Relaxed surfaces of TaS3 (P21/m)

Miller indices refer to the conventional cell with roughly a = 9.6 Å, b = 3.3 Å, c = 14.7 Å, beta = 107.7°. A slab's termination, or an adsorbate's site, needn't be the most stable one. Unless it was free, the lattice is the bulk crystal's, which may come from another functional.

A (10-1) slab (36 S and 12 Ta atoms), relaxed in r2SCAN+rVV10:
48
Lattice="3.3494 0 0 0 14.935 0 0 0 31.2309" pbc="T T F"
S 2.512 13.584 7.417
S 0.837 5.414 8.176
S 0.837 8.173 8.169
S 0.837 10.992 8.263
S 0.837 3.308 8.412
S 2.512 0.226 8.761
Ta 0.837 13.343 9.283
Ta 2.512 9.486 9.405
Ta 2.512 4.523 9.839
S 2.512 6.993 10.572
S 2.512 12.083 10.615
S 2.512 2.201 10.952
S 0.837 9.46 11.289
S 0.837 14.525 11.597
S 0.837 4.664 11.678
Ta 0.837 7.133 12.411
Ta 0.837 2.182 12.834
Ta 2.512 13.256 12.923
S 0.837 11.434 13.415
S 2.512 8.347 13.828
S 2.512 0.669 13.969
S 2.512 3.491 14.087
S 2.512 6.242 14.075
S 0.837 13.002 14.779
S 2.512 10.354 16.452
S 0.837 4.93 17.144
S 0.837 2.179 17.156
S 0.837 7.753 17.261
S 0.837 0.075 17.403
S 2.512 11.923 17.816
Ta 0.837 10.101 18.308
Ta 2.512 6.24 18.397
Ta 2.512 1.289 18.82
S 2.512 3.758 19.553
S 2.512 8.832 19.634
S 2.512 13.897 19.942
S 0.837 6.221 20.279
S 0.837 11.273 20.616
S 0.837 1.429 20.659
Ta 0.837 3.899 21.392
Ta 0.837 13.871 21.826
Ta 2.512 10.014 21.948
S 0.837 8.196 22.47
S 2.512 5.114 22.819
S 2.512 12.365 22.968
S 2.512 0.249 23.062
S 2.512 3.007 23.055
S 0.837 9.773 23.814

A (101) slab (36 S and 12 Ta atoms), relaxed in r2SCAN+rVV10:
48
Lattice="3.3494 0 0 0 19.8553 0 0 0 33.441" pbc="T T F"
S 0.837 6.638 7.742
Ta 2.512 6.677 9.498
S 0.837 4.894 10.067
S 0.837 8.421 10.205
S 2.512 15.315 10.735
S 2.512 13.392 11.44
S 0.837 3.939 12.149
S 2.512 6.67 12.105
S 2.512 10.177 12.317
S 0.837 17.528 12.473
Ta 0.837 14.905 12.58
Ta 0.837 8.379 12.778
Ta 2.512 4.788 13.861
S 0.837 12.908 14.218
Ta 2.512 17.896 14.242
S 2.512 9.441 14.327
S 2.512 15.427 14.338
S 0.837 3.092 14.478
S 0.837 6.537 14.618
S 0.837 19.581 15.073
Ta 2.512 13.322 16.089
S 0.837 17.701 16.093
S 2.512 4.847 16.502
S 2.512 8.231 16.719
S 0.837 11.624 16.722
S 0.837 15.008 16.939
S 2.512 2.155 17.348
Ta 0.837 6.534 17.352
S 2.512 0.274 18.368
S 2.512 13.318 18.823
S 2.512 16.763 18.963
S 0.837 4.428 19.103
S 0.837 10.415 19.114
Ta 0.837 1.96 19.199
S 2.512 6.947 19.223
Ta 0.837 15.068 19.58
Ta 2.512 11.476 20.663
Ta 2.512 4.95 20.861
S 2.512 2.327 20.968
S 0.837 9.679 21.124
S 0.837 13.186 21.336
S 2.512 15.916 21.292
S 0.837 6.464 22.001
S 0.837 4.54 22.706
S 2.512 11.435 23.236
S 2.512 14.961 23.374
Ta 0.837 13.178 23.943
S 2.512 13.217 25.699

A (001) slab (18 S and 6 Ta atoms), relaxed in r2SCAN+rVV10 with the first 8 atoms held:
24
Lattice="3.3494 0 0 0 9.562 0 0 0 27.1167" pbc="T T F"
S 0.837 2.874 11.91
S 0.837 6.234 12.328
S 2.512 9 12.499
Ta 2.512 4.457 12.948
Ta 0.837 8.085 14.124
S 2.512 0.391 14.392
S 0.837 3.73 14.607
S 2.512 6.403 14.886
S 0.837 4.834 7.385
S 2.512 2.031 7.772
S 0.837 8.118 7.774
Ta 2.512 6.34 8.384
Ta 0.837 3.085 9.343
S 2.512 1.222 9.656
S 0.837 7.522 9.835
S 2.512 4.698 10.204
S 0.837 8.271 16.669
S 2.512 1.416 16.797
S 0.837 4.758 17.289
Ta 2.512 6.624 17.499
Ta 0.837 0.706 18.484
S 0.837 5.752 19.14
S 2.512 8.518 19.236
S 2.512 1.929 19.766

A (21-3) slab (90 S and 30 Ta atoms), relaxed in r2SCAN+rVV10 with the first 44 atoms held:
120
Lattice="11.675 0 0 2.2443 15.1406 0 0 0 27.6467" pbc="T T F"
S 3.806 3.811 11.769
Ta 9.856 3.498 12.055
S 2.43 11.426 12.068
S 5.58 11.745 12.114
S 7.394 3.976 12.208
Ta 11.766 12.284 12.16
S 10.056 14.109 12.338
Ta 4.023 13.64 12.379
S 9.275 12.149 12.538
S 13.282 14.348 12.473
S 12.457 6.948 12.629
S 4.788 9.147 12.564
Ta 10.041 7.655 12.724
S 4.008 7.187 12.765
S 4.425 2.178 12.895
Ta 2.298 9.011 12.942
Ta 1.964 2.657 13.047
S 8.484 9.55 12.988
S 11.634 9.869 13.034
S 8.014 2.344 13.334
S 7.783 6.865 13.541
S 11.307 2.122 13.706
S 10.266 5.058 13.941
S 2.115 0.315 14.105
S 1.884 4.837 14.313
Ta 7.934 4.523 14.6
S 12.183 12.452 14.612
S 3.658 12.771 14.658
Ta 9.844 13.31 14.704
S 5.472 5.002 14.752
Ta 13.776 14.666 14.923
S 8.134 15.134 14.882
S 9.116 0.233 15.018
S 2.867 10.172 15.108
S 7.354 13.174 15.083
S 10.535 7.973 15.173
S 2.086 8.213 15.309
Ta 8.119 8.681 15.268
S 2.503 3.204 15.439
Ta 12.051 10.037 15.486
S 6.562 10.576 15.533
Ta 11.717 3.683 15.591
S 9.712 10.895 15.579
S 6.092 3.37 15.878
S 6.739 0.103 6.515
S 7.412 6.701 6.754
S 4.299 4.615 6.897
S 1.764 11.075 7.331
S 11.484 0.955 7.739
S 3.844 7.786 7.847
Ta 5.617 6.295 7.896
S 12.518 7.304 7.962
Ta 2.374 5.433 8.114
S 11.715 4.654 8.401
Ta 7.943 15.097 8.407
S 5.646 14.991 8.499
S 2.418 2.957 8.799
S 5.602 2.496 8.997
S 8.307 12.992 9.316
Ta 11.767 2.327 9.39
S 4.423 10.467 9.366
Ta 2.074 11.262 9.465
S 7.407 10.465 9.612
S 9.328 2.964 9.657
S 12.005 13.089 9.807
S 3.562 13.285 9.846
S 6.753 8.543 9.928
Ta 5.94 12.473 9.931
S 11.255 11.138 10.003
S 5.835 5.917 10.186
Ta 11.931 6.551 10.195
S 2.734 5.912 10.317
Ta 4.425 8.041 10.336
S 6.412 1.177 10.395
S 10.459 8.478 10.445
S 1.992 8.849 10.446
Ta 3.844 1.608 10.495
S 9.909 1.33 10.797
S 9.689 5.819 10.997
S 1.539 1.054 11.12
S 12.155 4.022 11.415
S 6.245 14.423 11.6
S 5.897 7.898 16.046
S 9.418 3.158 16.232
S 8.358 6.126 16.527
S 0.209 1.361 16.65
S 11.664 5.851 16.85
Ta 6.054 5.573 17.152
S 10.15 13.472 17.201
S 13.358 13.843 17.201
S 7.164 1.268 17.33
S 3.485 6.004 17.252
Ta 7.717 14.28 17.311
Ta 9.641 0.629 17.452
S 4.062 1.264 17.46
S 12.562 11.183 17.644
Ta 6.202 9.848 17.716
S 5.389 13.779 17.719
S 8.58 9.036 17.801
S 11.812 9.232 17.84
S 12.245 4.216 17.99
S 4.735 11.856 18.035
Ta 10.068 11.059 18.181
Ta 9.805 4.854 18.257
S 3.835 9.329 18.33
S 7.719 11.854 18.28
S 4.296 4.685 18.65
S 7.479 4.224 18.848
S 6.496 7.33 19.147
S 9.858 2.527 19.246
Ta 4.199 7.224 19.24
Ta 7.524 1.747 19.533
S 11.299 15.017 19.684
Ta 4.28 0.886 19.75
S 8.298 14.535 19.8
S 10.089 6.225 19.907
S 10.378 11.246 20.315
S 5.599 2.566 20.749
S 2.486 0.48 20.893
S 3.159 7.077 21.132

A (100) slab (36 S and 12 Ta atoms), relaxed in r2SCAN+rVV10 with the first 33 atoms held:
48
Lattice="3.3494 0 0 0 14.7381 0 0 0 37.0786" pbc="T T F"
S 0.837 3.726 12.27
Ta 2.512 5.553 12.648
Ta 0.837 9.186 13.087
S 2.512 11.012 13.465
S 0.837 6.789 14.02
S 2.512 14.194 14.328
S 2.512 1.529 14.461
S 2.512 9.498 14.948
S 2.512 4.403 14.958
Ta 0.837 0.381 15.956
Ta 0.837 5.534 16.462
S 0.837 12.616 16.561
S 2.512 7.335 16.651
S 0.837 2.722 17.069
S 2.512 0.182 17.777
S 0.837 10.307 18.195
S 2.512 5.025 18.286
Ta 2.512 12.108 18.384
Ta 2.512 2.523 18.89
S 0.837 8.144 19.898
S 0.837 13.239 19.888
S 0.837 1.375 20.385
S 0.837 3.448 20.518
S 2.512 10.853 20.826
S 0.837 6.629 21.381
Ta 2.512 8.456 21.759
Ta 0.837 12.089 22.198
S 2.512 13.916 22.576
S 0.837 9.693 23.131
S 2.512 2.359 23.439
S 2.512 4.433 23.572
S 2.512 7.306 24.068
S 2.512 12.402 24.058
S 0.837 9.971 7.821
S 0.837 7.298 9.143
Ta 2.512 9.129 9.362
S 0.837 5.418 10.748
S 0.837 10.354 10.809
S 2.512 7.949 11.751
Ta 0.837 3.359 25.075
Ta 0.837 8.397 25.598
S 2.512 10.181 25.81
S 0.837 5.596 26.11
S 2.512 2.834 26.8
S 2.512 7.8 27.41
Ta 2.512 5.249 27.896
S 0.837 4.049 29.364
S 0.837 6.079 29.597

A (10-2) slab (36 S and 12 Ta atoms), relaxed in r2SCAN+rVV10 with the first 28 atoms held:
48
Lattice="3.3494 0 0 0 20.292 0 0 0 31.5146" pbc="T T F"
S 2.512 20.123 12.619
Ta 0.837 3.846 12.712
S 0.837 6.425 12.728
Ta 0.837 10.783 12.686
S 2.512 12.632 13.059
S 2.512 9.061 13.308
S 2.512 2.313 13.812
S 0.837 15.566 14.067
S 2.512 4.31 14.519
S 0.837 17.563 14.774
S 0.837 10.814 15.278
S 0.837 7.244 15.527
Ta 2.512 9.092 15.9
S 2.512 13.45 15.858
Ta 2.512 16.03 15.874
S 0.837 20.045 15.967
S 0.837 2.237 17.322
S 0.837 8.037 17.448
Ta 0.837 12.597 17.535
S 0.837 15.342 17.588
S 2.512 17.922 17.615
Ta 2.512 0.376 17.667
S 2.512 4.936 17.755
S 2.512 10.736 17.881
S 2.512 13.22 19.236
Ta 0.837 3.881 19.303
Ta 0.837 17.235 19.329
S 0.837 19.815 19.345
S 0.837 2.125 7.447
S 0.837 4.124 8.144
S 2.512 0.036 9.204
Ta 2.512 2.599 9.243
S 0.837 6.659 9.365
S 0.837 9.146 10.714
S 2.512 17.736 10.76
Ta 0.837 19.508 10.916
S 0.837 1.95 10.969
S 2.512 4.528 10.995
Ta 2.512 7.284 11.051
S 2.512 11.845 11.137
S 2.512 5.73 19.651
S 2.512 2.119 19.821
S 2.512 15.699 20.424
S 2.512 17.701 21.144
S 0.837 4.007 21.924
S 0.837 0.368 22.1
Ta 2.512 2.235 22.27
S 0.837 1.392 23.958

A (10-2) slab (54 S and 18 Ta atoms), relaxed in r2SCAN+rVV10 with the first 29 atoms held:
72
Lattice="3.3494 0 0 0 20.292 0 0 0 38.1316" pbc="T T F"
S 0.837 7.244 15.527
Ta 2.512 9.092 15.9
S 2.512 13.45 15.858
Ta 2.512 16.03 15.874
S 0.837 20.045 15.967
S 0.837 2.237 17.322
S 0.837 8.037 17.448
Ta 0.837 12.597 17.535
S 0.837 15.342 17.588
S 2.512 17.922 17.615
Ta 2.512 0.376 17.667
S 2.512 4.936 17.755
S 2.512 10.736 17.881
S 2.512 13.22 19.236
Ta 0.837 3.881 19.303
Ta 0.837 17.235 19.329
S 0.837 19.815 19.345
S 2.512 5.729 19.676
S 2.512 2.159 19.925
S 2.512 15.702 20.429
S 0.837 8.663 20.684
S 2.512 17.699 21.136
S 0.837 10.66 21.391
S 0.837 3.912 21.895
S 0.837 0.341 22.144
Ta 2.512 2.189 22.517
S 2.512 6.548 22.475
Ta 2.512 9.127 22.491
S 0.837 13.142 22.584
S 0.837 2.039 7.579
S 0.837 4.062 8.258
Ta 2.512 2.545 9.368
S 0.837 6.552 9.423
S 2.512 20.257 9.416
S 0.837 9.069 10.722
S 0.837 1.926 11.093
S 2.512 4.453 11.13
Ta 2.512 7.214 11.104
S 2.512 11.784 11.091
Ta 0.837 19.601 11.18
S 2.512 17.836 11.273
Ta 0.837 10.753 12.663
S 0.837 6.385 12.781
Ta 0.837 3.756 12.896
S 2.512 20.247 12.925
S 2.512 12.616 12.987
S 2.512 9.043 13.315
S 2.512 2.103 13.823
S 0.837 15.564 14.058
S 2.512 4.406 14.575
S 0.837 17.552 14.766
S 0.837 10.816 15.268
S 0.837 15.63 23.908
S 0.837 1.141 24.066
Ta 0.837 5.687 24.145
S 0.837 8.436 24.202
S 2.512 11.016 24.244
Ta 2.512 13.754 24.281
S 2.512 3.829 24.492
S 2.512 18.364 24.452
S 2.512 6.31 25.84
Ta 0.837 17.216 25.947
Ta 0.837 10.311 25.954
S 0.837 12.888 25.978
S 2.512 15.452 26.427
S 2.512 19.058 26.378
S 2.512 8.771 27.043
S 2.512 10.765 27.773
S 0.837 17.282 28.57
S 0.837 13.652 28.677
Ta 2.512 15.507 28.89
S 0.837 14.647 30.565

A (310) slab (90 S and 30 Ta atoms), relaxed in r2SCAN+rVV10 with the first 44 atoms held:
120
Lattice="13.8707 0 0 -3.0852 14.4116 0 0 0 26.1304" pbc="T T F"
Ta 8.532 4.516 10.965
S 9.91 8.865 10.962
S 0.912 8.325 11.107
S 4.49 13.25 11.116
Ta -1.46 9.081 11.215
S 11.898 1.141 11.322
Ta 6.857 13.96 11.34
S 9.334 13.544 11.421
S 0.219 3.857 11.821
S 6.817 5.991 11.95
S 3.968 8.42 11.931
S 10.566 10.554 12.06
Ta 3.928 0.452 12.541
S 1.452 0.868 12.46
S -1.112 13.27 12.558
Ta 12.246 5.33 12.665
S 6.295 1.162 12.765
S 9.873 6.087 12.774
S 0.876 5.546 12.919
Ta 2.254 9.895 12.916
S -0.184 10.53 12.926
S 3.801 2.983 12.989
S 4.558 10.909 13.142
S 8.543 3.362 13.204
Ta 6.106 3.997 13.215
S 7.483 8.346 13.212
S -1.514 7.805 13.356
S 2.064 12.73 13.366
Ta 9.984 8.562 13.465
S 9.471 0.622 13.572
Ta 4.431 13.441 13.589
S 6.907 13.025 13.671
S 11.663 3.338 14.07
S 4.391 5.472 14.199
S 1.542 7.901 14.181
S 8.14 10.035 14.31
S 12.896 0.348 14.709
S 10.332 12.751 14.808
Ta -1.584 14.344 14.791
Ta 9.82 4.811 14.915
S 3.869 0.642 15.015
S 7.447 5.567 15.024
S 12.32 5.027 15.169
Ta -0.173 9.376 15.165
S 4.268 6.056 6.625
S 11.081 6.429 6.97
S 1.316 10.891 7.099
S 11.203 1.727 7.693
S 6.501 1.962 7.922
S -2.507 14.116 7.912
S 0.772 7.164 7.974
S 3.906 14.357 8.014
S 9.189 11.896 8.242
Ta 3.023 6.682 8.284
Ta 8.904 1.501 8.376
S 8.847 3.961 8.416
S 4.855 11.539 8.366
S -0.589 4.411 8.749
S -1.426 9.357 8.69
Ta 11.017 5.197 8.761
S 3.546 8.904 8.795
Ta 1.104 9.592 8.825
Ta 7.06 11.101 8.859
S 6.912 13.74 8.917
Ta 9.326 14.39 9.035
S 0.436 1.396 9.094
S 2.507 4.469 9.311
S 6.553 8.969 9.485
S -0.842 11.014 9.747
S 9.169 6.531 9.808
S 3.857 1.398 10.181
Ta 6.325 0.966 10.295
S 1.271 13.808 10.254
Ta 0.702 5.807 10.389
S 12.268 6.648 10.503
S 3.289 5.965 10.614
S 2.281 11.048 10.595
S 8.716 1.69 10.668
S 6.23 3.5 10.726
Ta 4.626 10.369 10.674
S 10.938 3.846 11.03
S 6.967 11.415 11.161
S 1.392 2.478 14.969
S 11.292 10.046 15.101
S 2.129 10.392 15.405
S 6.078 2.844 15.535
Ta 3.733 3.523 15.456
S 5.071 7.927 15.516
S -0.357 12.202 15.462
S 9.962 7.244 15.628
Ta 7.657 8.085 15.741
Ta 2.034 12.926 15.835
S 7.089 0.085 15.876
S 4.502 12.494 15.949
S -0.81 7.361 16.322
S 9.201 2.878 16.384
S 1.806 4.923 16.646
S 5.852 9.423 16.82
S 7.923 12.496 17.037
Ta 9.819 13.914 17.095
S 1.447 0.152 17.213
Ta 1.3 2.791 17.271
Ta 7.255 4.3 17.306
S 4.813 4.988 17.335
S 9.785 4.535 17.441
Ta 11.213 8.695 17.369
S 8.948 9.481 17.381
S -0.488 9.932 17.714
S 3.505 2.353 17.764
Ta 5.336 7.21 17.846
Ta -0.544 12.391 17.755
S 13.041 1.996 17.888
S 1.368 13.946 18.117
S 7.587 6.729 18.157
S 1.859 11.93 18.209
S 7.781 14.188 18.219
S 11.027 12.165 18.438
S 7.044 3.001 19.031
S 11.149 7.463 19.16
S 4.092 7.836 19.505

A (212) slab (90 S and 30 Ta atoms), relaxed in r2SCAN+rVV10 with the first 44 atoms held:
120
Lattice="11.675 0 0 0.178 16.1881 0 0 0 26.7448" pbc="T T F"
Ta 6.053 4.061 11.246
S 9.911 11.085 11.32
S 0.363 8.273 11.425
S 1.463 11.126 11.592
S 3.514 8.434 11.704
S 8.447 13.997 11.808
Ta 9.7 8.731 12.156
S 0.36 13.754 12.209
S 4.356 0.133 12.338
S 0.8 5.108 12.32
S 7.209 8.35 12.283
S 3.653 13.325 12.265
Ta 5.985 14.174 12.278
Ta 2.202 15.473 12.325
Ta 9.985 4.727 12.447
S 7.827 15.892 12.394
S 11.416 15.649 12.796
S 4.496 5.024 12.899
S 6.547 2.332 13.011
S 7.646 5.186 13.178
S 9.773 2.373 13.283
Ta 1.957 9.398 13.357
S 1.873 1.564 13.511
S 4.214 10.529 13.472
Ta 4.131 2.696 13.626
S 7.989 9.72 13.699
S 10.117 6.908 13.804
S 11.216 9.761 13.971
S 1.592 7.069 14.084
S 6.525 12.632 14.187
Ta 7.778 7.366 14.536
S 1.731 11.961 14.645
S 10.114 12.39 14.589
S 10.554 3.743 14.699
S 5.287 6.985 14.663
Ta 4.063 12.809 14.657
Ta 0.281 14.108 14.705
S 2.613 14.956 14.717
Ta 8.063 3.362 14.827
S 5.906 14.527 14.774
S 9.494 14.284 15.175
S 2.574 3.66 15.279
S 4.625 0.967 15.391
S 5.724 3.821 15.558
S 2.682 7.717 5.94
S 7.708 3.696 7.002
S 11.247 1.889 7.296
S 4.392 0.36 7.428
S 11.248 10.951 7.435
S 7.842 0.644 7.565
S 7.704 7.386 7.644
S 3.506 2.153 7.905
Ta 1.871 7.673 7.945
Ta 5.989 2.167 8
S 10.199 4.947 8.245
Ta 9.46 2.57 8.303
S 11.263 7.894 8.27
S 1.739 5.215 8.365
S 7.865 13.284 8.495
S 5.525 4.445 8.808
Ta 7.821 5.582 8.834
S 11.751 12.37 8.822
S 2.395 9.733 9.001
S 5.535 9.934 9.094
Ta 5.861 12.192 9.097
S 3.568 12.529 9.177
S 10.329 15.246 9.351
Ta 11.71 10.109 9.64
S 2.314 15.114 9.793
S 2.673 6.39 9.873
S 9.218 9.738 9.902
S 5.641 14.784 9.867
Ta 7.996 15.535 9.88
Ta 3.945 0.672 9.958
Ta 0.108 6.032 10.087
S 9.755 0.921 10.157
S 6.295 1.518 10.189
S 1.477 0.803 10.395
S 8.483 3.636 10.609
S 6.357 6.401 10.653
S 9.489 6.573 10.77
S 11.707 3.708 10.918
Ta 3.817 10.728 10.989
S 3.766 2.93 11.144
S 6.174 11.819 11.355
S 11.586 0.252 15.666
S 7.835 1.033 15.746
Ta 11.596 7.925 15.771
Ta 2.259 1.269 16.046
S 2.07 9.187 15.979
S 8.218 5.484 16.138
S 6.028 8.335 16.1
S 11.369 5.582 16.275
S 9.26 8.432 16.279
S 4.501 11.224 16.527
S 3.146 5.267 16.569
S 7.929 11.508 16.892
Ta 5.944 6.019 16.992
S 8.54 2.382 17.129
S 0.671 13.608 17.051
Ta 2.009 11.407 17.231
Ta 9.905 12.843 17.169
S 3.918 13.102 17.164
Ta 6.054 1.92 17.323
S 11.239 10.978 17.63
S 0.566 2.112 17.843
S 2.752 15.723 17.851
Ta 0.439 16.015 17.94
S 3.607 2.351 17.971
Ta 9.754 6.422 17.972
S 11.605 7.889 18.243
S 6.168 0.205 18.647
Ta 4.119 4.555 18.615
S 7.486 7.035 18.644
S 8.02 12.684 18.577
S 6.362 4.038 18.748
S 4.153 6.836 18.672
S 10.183 14.966 18.71
S 2.491 10.755 19.239
S 10.012 4.706 19.317
